Relaxed point defects in KBiPb2Se2S2 (R-3m)

Each is one defect in a periodic cell, named by the atoms that it adds and removes. Nearby atoms may have rearranged, and its site needn't be the most stable one. Unless it was free, the lattice is the bulk crystal's, which may come from another functional.

One Pb vacancy (Bi8K8Pb15S16Se16), relaxed in r2SCAN:
63
Lattice="-2.1122 10.9754 0 6.3367 25.6093 0 -2.1122 -15.8534 -14.9748" pbc="T T T"
K 2.046 13.44 -14.966
K -2.16 -8.558 -14.932
K 0.012 9.837 -14.926
K 0.004 2.238 -14.724
S -2.112 -6.097 -12.929
S -0.024 -2.457 -12.888
S -0.01 4.85 -12.853
S 2.105 8.485 -12.878
S 4.197 12.188 -12.894
S 2.065 15.849 -12.902
S -2.164 1.181 -12.825
S 0.019 12.17 -12.774
Pb -2.117 -3.668 -11.481
Pb 2.096 18.281 -11.478
Pb -0.019 -0.048 -11.368
Pb -2.135 3.65 -11.417
Pb 2.102 3.666 -11.384
Pb -0.008 7.294 -11.436
Pb 2.121 10.949 -11.38
Pb 4.173 14.595 -11.422
Se -2.13 -1.221 -9.164
Se -0.027 2.418 -9.162
Se 2.09 6.099 -9.175
Se 0.002 9.737 -9.152
Se 2.105 13.361 -9.18
Se -2.162 6.094 -9.146
Se 4.266 17.052 -9.139
Se 2.09 20.666 -9.131
Bi -2.171 1.244 -7.554
Bi 0 4.829 -7.477
Bi 2.139 8.556 -7.511
Bi 0.062 12.14 -7.462
Bi 2.057 15.867 -7.457
Bi 2.089 23.19 -7.481
Bi -0.052 -2.491 -7.419
Bi 4.249 19.545 -7.434
Se -2.109 3.636 -5.808
Se 2.126 10.953 -5.838
Se 4.2 14.617 -5.82
Se -0.007 14.674 -5.806
Se 2.088 18.223 -5.834
Se 4.202 21.953 -5.806
Se 0.113 -0.045 -5.694
Se -0.111 7.242 -5.732
Pb -2.026 6.215 -3.657
Pb -0.135 9.906 -3.714
Pb 4.143 17.071 -3.563
Pb -0.023 2.551 -3.511
Pb 2.198 13.323 -3.522
Pb 0.266 17.249 -3.52
Pb 4.092 24.426 -3.489
S 1.396 19.591 -2.296
S -2.071 8.56 -2.165
S -0.028 4.985 -2.103
S -0.038 12.163 -2.117
S 2.1 15.796 -2.145
S 3.492 19.433 -2.136
S 4.205 26.945 -2.096
S 2.119 23.426 -1.994
K 2.227 10.931 -0.115
K 4.116 21.922 -0.106
K -0.039 14.606 -0.031
K 6.294 25.605 -0.027
